Relaxed point defects in GaIn4As4Sb (I-4)

Each is one defect in a periodic cell, named by the atoms that it adds and removes. Nearby atoms may have rearranged, and its site needn't be the most stable one. Unless it was free, the lattice is the bulk crystal's, which may come from another functional.

One As vacancy (As19Ga5In20Sb5, charge -3), relaxed in r2SCAN:
49
Lattice="0 9.6468 0 -9.6468 0 0 -4.8234 4.8234 15.2703" pbc="T T T"
In -2.007 5.831 0.143
Ga -0.075 0.542 0.218
In -7.658 3.19 0.366
As -0.909 7.964 1.392
As -6.677 5.605 1.556
Sb -4.983 9.754 1.606
As -2.848 3.821 1.676
In -10.216 2.248 2.656
In -7.255 1.448 2.946
In -8.637 6.865 2.935
Ga -4.783 4.828 3.012
In -2.826 8.664 3.112
Sb -9.701 4.679 4.381
As -5.687 3.045 4.496
As -3.906 6.647 4.473
As -7.8 8.836 4.537
As -1.797 10.552 4.673
In -5.886 7.622 5.949
In -3.779 2.059 5.998
Ga -9.626 9.592 6.047
In -7.627 3.882 6.107
In -1.995 5.798 6.112
As -10.532 7.801 7.53
As -8.729 11.466 7.481
Sb -4.794 9.633 7.6
As -2.995 3.927 7.722
As -6.628 5.751 7.721
In -8.611 6.864 9.098
In -10.656 12.397 9.052
Ga -4.814 4.832 9.185
In -6.846 10.69 9.192
In -12.416 8.611 9.258
As -3.908 6.642 10.646
As -5.696 12.63 10.625
Sb -9.652 4.797 10.677
As -7.819 8.784 10.755
As -11.47 10.568 10.799
In -5.847 7.693 12.178
Ga -9.638 9.658 12.231
In -13.447 11.692 12.292
In -7.602 13.434 12.306
In -11.659 5.811 12.367
As -10.588 7.877 13.649
As -8.738 11.469 13.7
As -6.707 5.772 13.781
Sb -4.698 9.562 13.927
As -12.742 13.663 13.986
In -8.665 6.899 15.184
In -10.704 12.444 15.26

One As vacancy (As19Ga5In20Sb5, charge +2, atomic moments summing to 0.4 μB), relaxed in r2SCAN:
49
Lattice="0 9.6468 0 -9.6468 0 0 -4.8234 4.8234 15.2703" pbc="T T T"
In -2.095 5.79 0.119
As -0.989 7.802 1.484
Sb -4.963 9.726 1.54
As -2.879 3.842 1.692
As -6.565 5.77 1.7
In -10.433 2.688 3.01
In -8.636 6.879 2.979
Ga -4.719 4.798 3.093
In -2.886 8.68 3.161
In -6.901 1.112 3.287
As -5.733 3.086 4.548
As -3.919 6.653 4.505
Sb -9.62 4.845 4.596
As -7.88 8.759 4.669
As -1.803 10.539 4.674
In -3.783 2.056 6.016
In -5.859 7.617 6.021
Ga -9.671 9.639 6.138
In -2.058 5.849 6.2
In -7.617 3.855 6.262
As -8.737 11.461 7.541
As -10.535 7.813 7.552
Sb -4.804 9.651 7.608
As -3.005 3.915 7.721
As -6.629 5.768 7.758
In -8.624 6.876 9.104
In -10.661 12.425 9.066
Ga -4.818 4.813 9.158
In -12.418 8.625 9.223
In -6.847 10.674 9.221
As -3.907 6.635 10.574
As -5.736 12.656 10.597
Sb -9.663 4.821 10.69
As -7.808 8.757 10.771
As -11.446 10.542 10.762
In -5.827 7.584 12.079
In -13.456 11.641 12.084
Ga -9.62 9.665 12.182
In -11.72 5.838 12.281
In -7.634 13.422 12.277
As -10.478 7.804 13.604
As -8.75 11.454 13.672
As -6.698 5.754 13.806
Sb -4.871 9.618 13.754
As -12.657 13.528 13.813
Ga -5.075 14.059 14.966
In -12.205 9.005 15.116
In -10.659 12.447 15.205
In -8.625 6.892 15.252

One As vacancy (As19Ga5In20Sb5, charge -4, atomic moments summing to 0.5 μB), relaxed in r2SCAN:
49
Lattice="0 9.6468 0 -9.6468 0 0 -4.8234 4.8234 15.2703" pbc="T T T"
In -2.021 5.826 0.153
Ga -9.55 0.517 0.275
In -7.763 3.207 0.426
As -0.911 7.96 1.387
As -6.728 5.635 1.561
Sb -4.969 9.727 1.602
As -2.928 3.865 1.694
In -10.214 2.376 2.556
In -7.296 1.374 2.894
In -8.669 6.877 2.949
Ga -4.841 4.853 3.001
In -2.806 8.68 3.116
Sb -9.699 4.694 4.422
As -5.698 3.019 4.469
As -3.906 6.658 4.477
As -7.801 8.825 4.563
As -1.762 10.604 4.629
In -3.761 2.069 5.967
In -5.889 7.613 5.957
Ga -9.636 9.615 6.037
In -7.604 3.865 6.102
In -1.996 5.8 6.121
As -10.533 7.815 7.524
As -8.724 11.469 7.492
Sb -4.79 9.646 7.587
As -2.993 3.922 7.731
As -6.612 5.737 7.727
In -8.605 6.864 9.08
In -10.648 12.402 9.062
Ga -4.813 4.823 9.196
In -12.424 8.602 9.242
In -6.84 10.686 9.2
As -3.908 6.638 10.649
As -5.707 12.634 10.632
Sb -9.636 4.809 10.683
As -7.809 8.765 10.755
As -11.455 10.54 10.78
In -5.854 7.659 12.202
Ga -9.638 9.625 12.239
In -13.435 11.66 12.245
In -7.591 13.46 12.346
In -11.649 5.818 12.371
As -10.622 7.881 13.693
As -8.736 11.455 13.687
As -6.654 5.759 13.857
Sb -4.715 9.573 13.902
As -12.713 13.603 13.912
In -8.667 6.899 15.201
In -10.704 12.432 15.241

One interstitial In atom (As20Ga5In21Sb5, charge +1), relaxed in r2SCAN:
51
Lattice="0 9.6468 0 -9.6468 0 0 -4.8234 4.8234 15.2703" pbc="T T T"
In -7.562 3.792 0.122
In -2.076 5.851 0.12
Ga -9.643 9.642 0.084
As -8.727 1.822 1.455
As -0.911 7.822 1.469
As -3.021 3.906 1.623
As -6.626 5.735 1.629
Sb -4.822 9.637 1.566
In -1.015 2.783 2.948
In -8.626 6.866 2.962
In -6.864 1.015 3.148
Ga -4.825 4.818 3.055
In -2.782 8.622 3.157
As -5.745 3.017 4.478
Sb -9.64 4.819 4.543
As -3.912 6.62 4.483
As -7.827 8.732 4.65
As -1.819 10.561 4.639
In -3.798 2.069 5.974
In -5.853 7.565 5.983
Ga -9.651 9.651 6.023
In -2.042 5.784 6.149
In -7.597 3.852 6.159
As -10.406 7.752 7.411
As -8.88 11.537 7.427
Sb -4.816 9.637 7.533
As -3.041 3.917 7.715
As -6.608 5.718 7.726
In -8.574 6.839 9.085
In -12.245 8.528 9.053
In -7.034 10.743 9.053
In -10.734 12.442 9.084
Ga -4.82 4.818 9.178
As -3.933 6.661 10.616
As -5.717 12.629 10.612
Sb -9.656 4.818 10.688
In -4.814 9.63 10.679
As -7.83 8.753 10.766
As -11.464 10.525 10.772
Ga -9.645 9.644 12.208
In -11.672 5.888 12.293
In -5.954 7.439 12.327
In -13.358 11.834 12.32
In -7.626 13.405 12.285
As -10.54 7.849 13.652
As -8.748 11.443 13.651
Sb -4.822 9.636 13.838
As -6.716 5.584 13.962
As -12.583 13.689 13.951
In -8.679 6.86 15.231
In -10.62 12.42 15.223

One interstitial In atom (As20Ga5In21Sb5, charge +3), relaxed in r2SCAN:
51
Lattice="0 9.6468 0 -9.6468 0 0 -4.8234 4.8234 15.2703" pbc="T T T"
In -7.569 3.826 0.039
In -2.037 5.859 0.078
As -8.779 1.868 1.37
As -0.918 7.876 1.408
Sb -4.758 9.633 1.497
As -2.994 3.913 1.597
As -6.597 5.741 1.574
In -8.651 6.797 2.805
In -6.881 1.007 2.913
In -1.005 2.821 2.94
Ga -4.754 4.918 2.965
In -2.754 8.633 3.145
As -5.727 3.03 4.474
As -3.88 6.638 4.489
Sb -9.676 4.887 4.554
As -1.772 10.578 4.627
As -7.871 8.689 4.689
In -3.664 2.096 6.012
In -5.805 7.489 6.032
In -6.712 10.676 6.049
In -7.65 4.013 6.199
In -2.043 5.864 6.216
Ga -9.743 9.655 6.16
As -10.573 7.836 7.581
As -8.742 11.509 7.613
As -3.011 3.953 7.74
Sb -4.726 9.602 7.689
As -6.627 5.767 7.814
In -8.64 6.901 9.113
Ga -4.807 4.828 9.195
In -10.753 12.518 9.197
In -6.831 10.678 9.401
In -12.269 8.558 9.45
As -3.926 6.63 10.638
As -5.691 12.692 10.635
Sb -9.605 4.859 10.729
As -7.825 8.726 10.816
As -11.433 10.59 10.841
In -5.839 7.616 12.17
In -13.451 11.706 12.181
In -11.667 5.846 12.328
Ga -9.602 9.667 12.253
In -7.576 13.458 12.332
As -10.53 7.848 13.639
As -8.717 11.481 13.657
As -6.635 5.745 13.836
Sb -4.819 9.659 13.756
As -12.648 13.583 13.847
In -10.649 12.452 15.148
Ga -4.825 4.849 15.238
In -8.622 6.876 15.161

One interstitial In atom (As20Ga5In21Sb5, charge -1), relaxed in r2SCAN:
51
Lattice="0 9.6468 0 -9.6468 0 0 -4.8234 4.8234 15.2703" pbc="T T T"
In -7.586 3.817 0.072
In -2.073 5.85 0.129
Ga -9.659 9.651 0.125
As -8.729 1.856 1.445
As -0.899 7.81 1.493
As -3.033 3.901 1.635
As -6.621 5.733 1.608
Sb -4.841 9.63 1.572
In -1.013 2.783 2.955
In -8.598 6.859 2.962
In -6.873 1.028 3.139
Ga -4.836 4.807 3.062
In -2.79 8.612 3.151
As -5.774 3.02 4.487
Sb -9.64 4.827 4.534
As -3.926 6.613 4.485
As -7.819 8.748 4.623
As -1.836 10.552 4.625
In -3.806 2.06 5.982
In -5.849 7.592 5.996
Ga -9.651 9.642 5.983
In -2.043 5.776 6.146
In -7.62 3.855 6.178
As -10.359 7.734 7.35
As -8.931 11.53 7.385
Sb -4.798 9.628 7.574
As -3.043 3.906 7.717
As -6.598 5.719 7.722
In -7.073 10.75 9.034
In -8.548 6.863 9.092
In -12.16 8.481 9.084
In -10.74 12.423 9.107
Ga -4.819 4.785 9.2
As -3.952 6.654 10.605
As -5.728 12.573 10.593
Sb -9.655 4.836 10.677
In -4.814 9.599 10.696
As -7.766 8.754 10.792
As -11.467 10.512 10.792
Ga -9.601 9.66 12.181
In -11.677 5.908 12.278
In -13.307 11.913 12.294
In -7.616 13.396 12.263
In -5.925 7.374 12.381
As -10.53 7.875 13.633
As -8.747 11.449 13.656
Sb -4.843 9.681 13.799
As -6.761 5.539 14.02
As -12.596 13.758 13.992
In -8.709 6.86 15.244
In -10.639 12.435 15.206

One interstitial In atom (As20Ga5In21Sb5, charge -3), loosely relaxed in r2SCAN:
51
Lattice="0 9.6468 0 -9.6468 0 0 -4.8234 4.8234 15.2703" pbc="T T T"
In -7.621 3.799 0.014
In -2.1 5.896 0.032
As -8.835 1.818 1.297
As -0.947 7.801 1.437
Sb -4.882 9.556 1.513
As -2.996 3.934 1.556
As -6.671 5.683 1.603
In -1.029 2.792 2.935
Ga -4.879 4.65 2.996
In -8.69 6.763 2.974
In -7.048 10.559 2.977
In -2.863 8.497 3.142
As -5.501 2.594 4.173
As -3.921 6.442 4.525
As -1.551 10.337 4.461
Sb -9.428 4.652 4.643
As -7.759 8.614 4.619
In -7.144 3.542 6.096
In -5.837 7.513 6.098
Ga -9.43 9.655 6.083
In -3.194 11.468 6.109
In -11.427 5.896 6.218
In -4.355 4.262 6.644
As -10.567 8.04 7.515
As -8.674 11.539 7.468
Sb -4.847 9.654 7.566
As -6.904 5.779 7.811
In -11.19 12.251 8.444
As -12.273 5.106 8.659
In -8.779 7.008 9.186
In -6.868 10.733 9.191
In -12.551 8.591 9.26
Ga -5.053 5.14 9.358
Sb -9.792 4.716 10.522
As -5.775 12.743 10.593
As -11.482 10.62 10.664
As -7.907 8.877 10.817
As -4.1 6.837 10.871
In -13.435 11.76 12.024
In -7.724 3.944 12.21
Ga -9.738 9.759 12.197
In -11.674 5.852 12.266
In -6.024 7.789 12.319
As -10.545 7.862 13.622
As -8.774 11.541 13.607
Sb -4.824 9.802 13.762
As -12.695 13.581 13.817
As -6.716 5.746 13.851
In -8.694 6.832 15.227
In -10.717 12.382 15.152
Ga -4.905 14.433 15.22

One interstitial In atom (As20Ga5In21Sb5, charge +2, atomic moments summing to 0.6 μB), relaxed in r2SCAN:
51
Lattice="0 9.6468 0 -9.6468 0 0 -4.8234 4.8234 15.2703" pbc="T T T"
In -7.56 3.787 0.105
In -2.085 5.854 0.098
Ga -9.64 9.64 0.086
As -8.741 1.828 1.452
As -0.905 7.811 1.455
As -3.011 3.916 1.623
As -6.635 5.724 1.625
Sb -4.821 9.635 1.562
In -1.028 2.776 2.96
In -8.623 6.859 2.963
In -6.864 1.02 3.137
Ga -4.823 4.823 3.056
In -2.777 8.615 3.146
As -5.731 3.01 4.478
Sb -9.648 4.816 4.544
As -3.919 6.633 4.486
As -7.816 8.734 4.648
As -1.832 10.55 4.655
In -3.794 2.086 5.998
In -5.862 7.564 6.001
Ga -9.643 9.649 6.018
In -7.59 3.855 6.144
In -2.049 5.789 6.14
As -10.4 7.751 7.411
As -8.87 11.537 7.421
Sb -4.81 9.638 7.592
As -3.026 3.928 7.727
As -6.612 5.712 7.728
In -8.569 6.834 9.081
In -12.217 8.51 9.063
In -7.055 10.765 9.08
In -10.727 12.437 9.083
Ga -4.82 4.824 9.162
As -3.929 6.668 10.609
As -5.719 12.636 10.609
Sb -9.653 4.818 10.684
In -4.813 9.624 10.681
As -7.826 8.755 10.77
As -11.483 10.522 10.773
Ga -9.655 9.641 12.231
In -11.665 5.888 12.295
In -5.969 7.411 12.307
In -13.356 11.869 12.3
In -7.635 13.403 12.292
As -8.763 11.446 13.649
As -10.534 7.837 13.656
Sb -4.825 9.638 13.782
As -12.58 13.687 13.949
As -6.714 5.584 13.964
In -8.673 6.866 15.243
In -10.625 12.415 15.234

One interstitial In atom (As20Ga5In21Sb5, charge -2, atomic moments summing to 0.5 μB), loosely relaxed in r2SCAN:
51
Lattice="0 9.6468 0 -9.6468 0 0 -4.8234 4.8234 15.2703" pbc="T T T"
In -7.619 3.783 0.009
In -2.12 5.851 0.051
As -8.809 1.809 1.328
As -0.925 7.792 1.388
Sb -4.875 9.576 1.511
As -3.047 3.892 1.578
As -6.655 5.671 1.591
In -1.071 2.733 2.909
In -8.665 6.787 2.924
In -6.985 0.971 3.019
Ga -4.9 4.661 3.043
In -2.812 8.51 3.08
As -5.657 2.737 4.407
As -3.928 6.5 4.492
As -1.638 10.355 4.502
Sb -9.61 4.73 4.56
As -7.785 8.641 4.588
In -5.856 7.543 6.028
In -7.484 3.695 6.099
Ga -9.459 9.681 6.056
In -11.45 6.043 6.206
In -3.287 11.464 6.186
In -4.331 4.391 6.569
As -8.701 11.509 7.511
As -10.524 8.071 7.569
Sb -4.872 9.602 7.592
As -6.796 5.741 7.754
In -11.197 12.208 8.422
As -12.183 5.07 8.61
In -8.766 6.893 9.183
In -6.866 10.711 9.216
In -12.536 8.608 9.292
Ga -4.953 5.077 9.352
Sb -9.742 4.635 10.547
As -5.741 12.716 10.596
As -11.466 10.625 10.676
As -7.873 8.807 10.791
As -4.049 6.799 10.855
In -13.414 11.741 12.055
In -7.668 3.923 12.245
Ga -9.701 9.726 12.173
In -11.616 5.828 12.253
In -5.972 7.76 12.301
As -10.543 7.854 13.606
As -8.762 11.515 13.609
Sb -4.83 9.783 13.773
As -12.663 13.581 13.813
As -6.678 5.748 13.86
In -8.69 6.82 15.191
In -10.707 12.38 15.155
Ga -4.861 14.442 15.221

One interstitial Ga atom (As20Ga6In20Sb5, charge +1), relaxed in r2SCAN:
51
Lattice="0 9.6468 0 -9.6468 0 0 -4.8234 4.8234 15.2703" pbc="T T T"
In -7.571 3.796 0.112
In -2.069 5.847 0.11
Ga -9.645 9.64 0.057
As -8.731 1.816 1.444
As -0.907 7.823 1.458
As -3.017 3.907 1.622
As -6.63 5.735 1.626
Sb -4.823 9.639 1.557
In -1.017 2.778 2.952
In -8.625 6.866 2.965
In -6.867 1.016 3.144
Ga -4.826 4.817 3.054
In -2.78 8.623 3.151
As -5.743 3.014 4.482
As -3.915 6.626 4.485
Sb -9.642 4.817 4.55
As -7.829 8.735 4.659
As -1.819 10.558 4.651
In -3.804 2.06 5.99
In -5.852 7.571 5.995
Ga -9.652 9.65 6.048
In -7.599 3.842 6.168
In -2.043 5.795 6.156
As -10.446 7.77 7.448
As -8.841 11.516 7.462
Sb -4.817 9.634 7.573
As -3.033 3.916 7.718
As -6.616 5.719 7.729
In -8.584 6.848 9.085
In -12.284 8.553 9.1
In -6.995 10.719 9.101
In -10.722 12.434 9.083
Ga -4.819 4.819 9.173
As -3.931 6.67 10.612
As -5.717 12.622 10.606
Sb -9.653 4.818 10.686
Ga -4.808 9.631 10.677
As -7.82 8.755 10.771
As -11.472 10.523 10.775
Ga -9.646 9.643 12.215
In -11.674 5.879 12.294
In -5.925 7.482 12.278
In -13.384 11.795 12.269
In -7.621 13.411 12.287
As -10.54 7.842 13.653
As -8.75 11.448 13.652
Sb -4.821 9.64 13.805
As -6.694 5.623 13.92
As -12.604 13.651 13.911
In -8.665 6.86 15.222
In -10.633 12.423 15.214

One interstitial Ga atom (As20Ga6In20Sb5, charge +3), relaxed in r2SCAN:
51
Lattice="0 9.6468 0 -9.6468 0 0 -4.8234 4.8234 15.2703" pbc="T T T"
In -2.036 5.845 0.042
In -7.597 3.816 0.054
As -8.768 1.836 1.39
As -0.9 7.825 1.398
Sb -4.834 9.662 1.546
As -2.991 3.921 1.564
As -6.642 5.742 1.578
In -1.042 2.778 2.909
Ga -4.808 4.832 2.919
In -8.609 6.883 2.898
In -2.714 8.715 3.066
In -6.96 10.606 3.067
As -5.658 3.021 4.491
Sb -9.62 4.823 4.481
As -3.938 6.617 4.509
As -7.878 8.732 4.649
As -1.741 10.552 4.653
In -5.888 7.76 6.024
In -3.74 11.518 6.012
Ga -4.834 4.824 6.086
Ga -9.63 9.643 6.109
In -7.745 3.746 6.208
In -11.511 5.903 6.184
As -10.561 7.904 7.566
As -8.732 11.4 7.572
As -3.05 3.975 7.677
As -6.622 5.695 7.723
Sb -4.824 9.649 7.727
In -8.698 6.942 9.129
In -10.608 12.343 9.137
Ga -4.831 4.831 9.29
In -12.426 8.608 9.314
In -6.875 10.678 9.32
As -3.914 6.645 10.646
As -5.731 12.649 10.637
Sb -9.655 4.822 10.652
As -7.818 8.744 10.818
As -11.483 10.539 10.82
In -5.848 7.592 12.171
Ga -9.64 9.652 12.242
In -13.453 11.698 12.171
In -11.678 5.842 12.318
In -7.617 13.451 12.309
As -10.551 7.833 13.648
As -8.74 11.473 13.648
Sb -4.821 9.644 13.737
As -6.659 5.722 13.834
As -12.647 13.571 13.837
Ga -4.83 4.827 15.237
In -8.634 6.866 15.166
In -10.66 12.442 15.166

One interstitial Ga atom (As20Ga6In20Sb5, charge -1), relaxed in r2SCAN:
51
Lattice="0 9.6468 0 -9.6468 0 0 -4.8234 4.8234 15.2703" pbc="T T T"
In -7.573 3.802 0.058
In -2.06 5.836 0.117
Ga -9.643 9.616 0.072
As -8.728 1.829 1.413
As -0.897 7.799 1.474
Sb -4.863 9.613 1.545
As -3.031 3.887 1.616
As -6.626 5.727 1.594
In -1.019 2.757 2.937
Ga -4.83 4.801 3.046
In -8.602 6.845 2.958
In -6.887 1.013 3.132
In -2.797 8.605 3.129
As -5.763 3.007 4.464
Sb -9.654 4.809 4.528
As -3.93 6.611 4.476
As -7.841 8.736 4.63
As -1.847 10.539 4.628
In -3.808 2.057 5.988
In -5.85 7.594 5.988
Ga -9.665 9.637 6.011
In -7.614 3.835 6.153
In -2.039 5.8 6.155
As -10.437 7.779 7.432
As -8.877 11.512 7.405
Sb -4.819 9.631 7.585
As -3.04 3.911 7.711
As -6.612 5.714 7.692
In -8.547 6.875 9.072
In -12.256 8.561 9.149
In -7.024 10.733 9.064
In -10.706 12.447 9.078
Ga -4.835 4.789 9.173
As -3.977 6.655 10.591
As -5.75 12.574 10.575
Sb -9.654 4.862 10.663
Ga -4.921 9.505 10.686
As -7.717 8.738 10.793
As -11.401 10.531 10.77
Ga -9.563 9.654 12.184
In -13.364 11.763 12.176
In -11.701 5.885 12.265
In -7.636 13.387 12.257
In -5.901 7.368 12.374
As -10.529 7.856 13.599
As -8.744 11.443 13.663
Sb -4.848 9.642 13.771
As -12.65 13.644 13.869
As -6.763 5.541 13.993
In -8.721 6.846 15.231
In -10.675 12.424 15.17

One interstitial Sb atom (As20Ga5In20Sb6, charge +1), relaxed in r2SCAN:
51
Lattice="0 9.6468 0 -9.6468 0 0 -4.8234 4.8234 15.2703" pbc="T T T"
In -2.164 5.787 0.093
As -6.474 1.707 0.849
Sb -9.047 1.808 1.348
As -1.028 7.764 1.426
Sb -4.668 9.461 1.511
As -3.067 3.862 1.642
As -6.668 5.784 1.635
In -8.679 6.902 2.922
Ga -4.883 4.789 3.035
In -1.181 2.9 3.231
In -2.703 8.576 3.324
In -6.74 10.716 3.426
As -3.96 6.588 4.516
As -5.705 3.102 4.646
Sb -9.649 4.93 4.663
As -7.883 8.728 4.68
As -1.852 10.564 4.8
In -5.887 7.577 6.019
In -3.829 2.055 6.155
Ga -9.649 9.669 6.172
In -7.65 3.838 6.284
In -2.091 5.867 6.255
As -10.592 7.862 7.567
Sb -4.865 9.608 7.633
As -8.763 11.475 7.585
As -3.03 3.94 7.776
As -6.667 5.761 7.766
In -8.68 6.866 9.08
In -10.711 12.419 9.096
Ga -4.857 4.844 9.175
In -6.869 10.661 9.237
In -12.466 8.64 9.259
As -3.931 6.641 10.594
As -5.762 12.666 10.56
Sb -9.732 4.831 10.672
As -7.848 8.733 10.735
As -11.51 10.552 10.781
In -5.873 7.589 12.07
Ga -9.651 9.644 12.133
In -3.844 11.731 12.09
In -7.703 13.387 12.197
In -11.743 5.847 12.321
As -10.562 7.864 13.59
Sb -4.976 9.71 13.648
As -8.792 11.422 13.601
As -6.712 5.66 13.672
As -12.707 13.543 13.83
In -8.543 6.84 15.133
In -10.701 12.387 15.121
Ga -5.032 14.305 15.13
In -12.495 8.909 15.204

One interstitial Sb atom (As20Ga5In20Sb6, charge +3), relaxed in r2SCAN:
51
Lattice="0 9.6468 0 -9.6468 0 0 -4.8234 4.8234 15.2703" pbc="T T T"
In -3.866 2.019 -0.001
In -7.544 3.77 0.108
In -2.107 5.846 0.104
Ga -9.634 9.614 0.088
As -8.739 1.814 1.432
As -0.898 7.79 1.453
As -3.018 3.901 1.617
As -6.64 5.718 1.619
Sb -4.839 9.613 1.57
In -1.031 2.758 2.938
Ga -4.83 4.808 3.047
In -8.622 6.849 2.959
In -6.877 1.013 3.129
In -2.781 8.593 3.131
As -5.742 2.996 4.466
Sb -9.652 4.799 4.511
As -3.917 6.617 4.475
As -7.821 8.73 4.64
As -1.842 10.533 4.628
In -3.788 2.086 5.973
In -5.868 7.534 5.964
Ga -9.656 9.648 5.99
In -7.604 3.851 6.106
In -2.039 5.766 6.115
As -10.357 7.726 7.37
As -8.939 11.562 7.379
Sb -4.827 9.624 7.554
As -3.038 3.929 7.711
As -6.628 5.694 7.695
In -12.173 8.512 8.979
In -7.093 10.808 8.971
Ga -4.844 4.814 9.113
In -8.534 6.84 9.07
In -10.767 12.435 9.083
As -3.945 6.703 10.6
As -5.723 12.596 10.585
Sb -9.663 4.826 10.659
Sb -4.873 9.522 10.657
As -7.762 8.789 10.753
As -11.503 10.477 10.763
In -11.645 5.913 12.297
Ga -9.642 9.651 12.256
In -13.358 11.862 12.317
In -7.663 13.371 12.263
In -5.981 7.343 12.43
As -10.508 7.835 13.654
As -8.78 11.454 13.656
Sb -4.823 9.637 13.798
As -12.583 13.702 13.927
As -6.755 5.498 14
In -10.648 12.414 15.232

One interstitial Sb atom (As20Ga5In20Sb6, charge -1), loosely relaxed in r2SCAN:
51
Lattice="0 9.6468 0 -9.6468 0 0 -4.8234 4.8234 15.2703" pbc="T T T"
In -2.105 5.802 0.102
Sb -7.907 1.201 0.431
As -0.933 7.737 1.441
As -3.096 3.883 1.611
As -6.551 5.817 1.585
Sb -4.845 9.67 1.605
As -8.491 2.961 2.455
In -8.608 6.797 2.935
In -1.282 2.729 3.123
Ga -4.832 4.834 3.08
In -2.786 8.584 3.113
In -6.853 1.073 3.346
As -3.929 6.641 4.515
As -5.607 3.057 4.618
Sb -9.744 4.868 4.649
As -7.882 8.7 4.674
As -1.883 10.453 4.77
In -5.869 7.613 6.019
In -3.749 2.078 6.145
Ga -9.646 9.644 6.136
In -7.608 3.857 6.163
In -2.068 5.924 6.259
As -8.732 11.488 7.507
As -10.557 7.86 7.601
Sb -4.81 9.63 7.64
As -6.637 5.741 7.741
As -2.978 3.963 7.784
In -8.631 6.85 9.095
In -10.64 12.444 9.066
Ga -4.834 4.82 9.173
In -6.865 10.666 9.177
In -12.451 8.581 9.279
As -5.748 12.632 10.549
As -3.935 6.6 10.639
Sb -9.693 4.829 10.709
As -7.758 8.738 10.718
As -11.391 10.506 10.698
In -3.807 11.516 11.946
Ga -9.544 9.633 12.135
In -5.882 7.521 12.161
In -7.652 13.379 12.234
In -11.759 5.784 12.393
As -10.559 7.922 13.524
As -8.75 11.442 13.638
Sb -4.927 9.635 13.694
As -12.751 13.321 13.674
As -6.85 5.677 13.787
In -10.674 12.511 15.136
Ga -5.076 14.262 15.07
In -8.793 6.874 15.169
In -12.432 8.818 15.238

One interstitial Sb atom (As20Ga5In20Sb6, charge -3), relaxed in r2SCAN:
51
Lattice="0 9.6468 0 -9.6468 0 0 -4.8234 4.8234 15.2703" pbc="T T T"
In -1.921 5.922 0.026
In -7.561 3.778 0.143
As -8.784 1.819 1.438
As -0.83 7.898 1.417
As -3.01 4.056 1.46
Sb -4.933 9.722 1.625
As -6.615 5.713 1.66
In -1.158 2.839 2.888
In -8.622 6.82 2.996
Ga -4.807 4.801 3.136
In -2.704 8.79 3.097
In -7.262 1.235 3.548
As -4.839 2.323 3.576
As -3.835 6.792 4.396
Sb -9.889 4.887 4.546
As -1.731 10.62 4.745
As -7.818 8.592 4.761
In -8.176 2.957 5.496
Sb -5.837 4.289 5.744
In -3.84 2.144 6.058
In -5.768 7.558 6.057
Ga -9.644 9.535 6.142
In -2.171 5.901 6.234
As -10.631 7.813 7.615
Sb -4.8 9.701 7.639
As -8.848 11.332 7.675
As -2.936 3.945 7.84
As -6.591 5.824 7.881
In -8.61 6.994 9.092
Ga -4.757 4.939 9.227
In -6.817 10.748 9.246
In -10.613 12.509 9.175
In -12.431 8.731 9.311
As -5.671 12.725 10.625
Sb -9.566 4.921 10.727
As -3.845 6.711 10.685
As -7.8 8.825 10.811
As -11.411 10.62 10.851
In -5.826 7.654 12.155
In -13.403 11.753 12.161
In -11.623 5.878 12.349
Ga -9.604 9.688 12.264
In -7.55 13.513 12.315
As -8.676 11.509 13.639
As -10.504 7.864 13.681
Sb -4.72 9.678 13.734
As -6.592 5.769 13.849
As -12.559 13.582 13.87
Ga -14.402 4.858 15.241
In -8.61 6.837 15.233
In -10.541 12.431 15.265

One interstitial Sb atom (As20Ga5In20Sb6, charge +2, atomic moments summing to 0.5 μB), relaxed in r2SCAN:
51
Lattice="0 9.6468 0 -9.6468 0 0 -4.8234 4.8234 15.2703" pbc="T T T"
In -7.568 3.77 0.104
In -2.081 5.845 0.104
Ga -9.646 9.614 0.08
As -8.746 1.809 1.438
As -0.894 7.791 1.463
As -3.011 3.896 1.606
As -6.65 5.717 1.613
Sb -4.839 9.622 1.553
In -1.032 2.76 2.945
Ga -4.83 4.805 3.027
In -8.621 6.842 2.975
In -6.875 1.01 3.131
In -2.79 8.599 3.127
As -5.732 3 4.456
Sb -9.657 4.798 4.538
As -3.944 6.62 4.462
As -7.821 8.728 4.646
As -1.851 10.539 4.628
In -3.797 2.077 5.994
In -5.874 7.531 5.996
Ga -9.666 9.641 5.989
In -7.585 3.838 6.117
In -2.075 5.782 6.116
As -10.433 7.747 7.376
As -8.883 11.532 7.372
Sb -4.834 9.623 7.564
As -3.031 3.926 7.719
As -6.649 5.69 7.723
In -7.118 10.694 9.043
In -10.679 12.484 9.044
Ga -4.842 4.801 9.143
In -8.623 6.822 9.054
In -12.166 8.613 9.066
As -3.936 6.7 10.583
As -5.732 12.559 10.582
Sb -9.652 4.825 10.687
Sb -4.836 9.569 10.677
As -7.862 8.696 10.766
As -11.361 10.583 10.751
Ga -9.623 9.643 12.23
In -11.665 5.92 12.292
In -6 7.362 12.345
In -13.283 11.847 12.259
In -7.642 13.348 12.28
As -10.538 7.854 13.654
As -8.765 11.43 13.673
Sb -4.82 9.64 13.77
As -12.594 13.692 13.917
As -6.74 5.529 13.972
In -8.696 6.85 15.236
In -10.649 12.412 15.22
